Relaxed crystal structures

SrGa3Ge (I4mm), relaxed in r2SCAN+rVV10:
{"group": "I4mm", "cell": {"a": 4.576, "c": 10.117}, "sites": [["Sr", "2a", 0, 0, 0], ["Ga", "2a", 0, 0, 0.3695], ["Ga", "4b", 0, 0.5, 0.2478], ["Ge", "2a", 0, 0, 0.6181]]}

Ni3GeH (Pm-3m), relaxed in r2SCAN+rVV10:
{"group": "Pm-3m", "cell": {"a": 3.583}, "sites": [["Ni", "3c", 0, 0.5, 0.5], ["Ge", "1a", 0, 0, 0], ["H", "1b", 0.5, 0.5, 0.5]]}

Cu3GeH (Pm-3m), relaxed in r2SCAN+rVV10:
{"group": "Pm-3m", "cell": {"a": 3.746}, "sites": [["Cu", "3c", 0, 0.5, 0.5], ["Ge", "1a", 0, 0, 0], ["H", "1b", 0.5, 0.5, 0.5]]}

Zr3GeSi (Cmmm), relaxed in r2SCAN+rVV10:
{"group": "Cmmm", "cell": {"a": 10.083, "b": 10.116, "c": 3.718}, "sites": [["Zr", "4e", 0.25, 0.25, 0], ["Zr", "4h", 0.1757, 0, 0.5], ["Zr", "4j", 0, 0.3298, 0.5], ["Ge", "4i", 0, 0.1271, 0], ["Si", "4g", 0.3771, 0, 0]]}

CaPt3Ge (P4mm), relaxed in r2SCAN+rVV10:
{"group": "P4mm", "cell": {"a": 4.046, "c": 5.586}, "sites": [["Ca", "1a", 0, 0, 0], ["Pt", "1b", 0.5, 0.5, 0.1369], ["Pt", "2c", 0.5, 0, 0.4739], ["Ge", "1b", 0.5, 0.5, 0.7213]]}

CaPt3Ge (P4/nmm), relaxed in r2SCAN+rVV10:
{"group": "P4/nmm", "origin": 1, "cell": {"a": 5.683, "c": 5.633}, "sites": [["Ca", "2a", 0, 0, 0], ["Pt", "4e", 0.25, 0.25, 0.5], ["Pt", "2c", 0, 0.5, 0.1657], ["Ge", "2c", 0, 0.5, 0.7555]]}
